Relaxed structures: P-3m1 Nd2O3(01-11) on P-3m1 Pr2O3(01-11)

1 cell of Nd2O3(01-11) on 1 of Pr2O3(01-11), with [2-1-10] along [2-1-10]; the film is strained by +1.1% and +0.9% in the plane and −1.1% along its normal. The learned potential PET-MAD placed the film on the substrate, for up to three pairs of terminations. DFT then relaxed up to 6 Å on each side of the interface, with the rest of the substrate held and the rest of the film rigid, and the same atoms of each slab alone.

The interface (14 Nd, 42 O and 14 Pr atoms), relaxed in r2SCAN+rVV10:
70
Lattice="3.8818 0 0 1.9409 6.9046 0 0 0 53.76" pbc="T T F"
O 1.941 5.916 6.813
Pr 3.879 4.766 7.427
O 1.943 2.801 7.839
Pr 3.881 1.032 7.967
O 3.883 6.829 8.645
O 3.882 4.283 9.708
Pr 1.94 3.117 10.361
O 3.882 1.281 10.558
Pr 3.882 6.363 10.927
O 1.943 5.23 11.586
O 1.941 2.6 12.713
Pr 3.882 1.487 13.375
O 3.882 6.547 13.63
Pr 1.941 4.702 13.885
O 3.882 3.59 14.547
O 3.882 0.963 15.649
Pr 3.882 6.755 16.312
O 1.941 4.91 16.567
Pr 3.882 3.066 16.821
O 1.941 1.953 17.484
O 3.882 6.231 18.585
Pr 1.941 5.118 19.248
O 3.882 3.273 19.503
Pr 1.941 1.429 19.757
O 3.882 0.316 20.42
O 1.941 4.604 21.535
Pr 3.882 3.49 22.207
O 1.941 1.643 22.454
Pr 1.941 6.708 22.703
O 3.882 5.599 23.389
O 3.882 2.965 24.485
Pr 1.941 1.851 25.158
O 3.882 0.012 25.431
Pr 3.882 5.072 25.67
O 1.941 3.952 26.337
O 1.941 1.331 27.438
Nd 3.882 0.245 28.074
O 3.882 5.294 28.344
Nd 1.941 3.435 28.59
O 3.882 2.344 29.224
O 1.941 6.63 30.324
Nd 3.882 5.536 30.944
O 1.942 3.68 31.215
Nd 3.882 1.821 31.479
O 1.942 0.73 32.106
O 3.882 5.012 33.197
Nd 1.941 3.921 33.822
O 3.882 2.059 34.088
Nd 1.942 0.197 34.355
O 1.942 6.011 34.98
O 1.941 3.382 36.073
Nd 3.882 2.291 36.699
O 1.941 0.429 36.965
Nd 1.942 5.472 37.231
O 3.883 4.381 37.856
O 3.882 1.752 38.95
Nd 1.942 0.66 39.575
O 1.941 5.704 39.841
Nd 3.883 3.841 40.108
O 1.942 2.751 40.733
O 1.944 0.13 41.886
Nd 1.943 5.897 42.529
O 3.881 4.066 42.891
Nd 1.942 2.235 43.104
O 3.884 1.073 43.759
O 1.942 5.425 44.814
Nd 3.881 4.322 45.495
O 1.944 2.549 45.624
Nd 3.879 0.587 46.035
O 3.882 6.34 46.649

The strained slab of P-3m1 Nd2O3(01-11) alone (14 Nd and 21 O atoms), relaxed in r2SCAN+rVV10:
35
Lattice="3.8818 0 0 1.9409 6.9046 0 0 0 33.6" pbc="T T F"
O 1.944 1.45 7.294
Nd 3.886 0.372 7.918
O 3.878 5.211 8.304
Nd 1.944 3.477 8.464
O 3.885 2.381 9.096
O 1.941 6.708 10.134
Nd 3.882 5.587 10.748
O 1.944 3.717 10.974
Nd 3.883 1.861 11.326
O 1.942 0.776 11.949
O 3.883 5.037 13.032
Nd 1.942 3.945 13.657
O 3.883 2.084 13.923
Nd 1.942 0.222 14.19
O 1.942 6.035 14.815
O 1.942 3.406 15.908
Nd 3.883 2.315 16.533
O 1.942 0.453 16.799
Nd 1.942 5.496 17.066
O 3.883 4.405 17.691
O 3.883 1.776 18.784
Nd 1.942 0.685 19.41
O 1.942 5.728 19.676
Nd 3.883 3.866 19.942
O 1.942 2.775 20.567
O 1.945 0.155 21.721
Nd 1.944 5.922 22.364
O 3.882 4.09 22.726
Nd 1.942 2.26 22.938
O 3.885 1.097 23.594
O 1.943 5.449 24.648
Nd 3.882 4.346 25.33
O 1.945 2.573 25.459
Nd 3.88 0.611 25.87
O 3.883 6.364 26.483
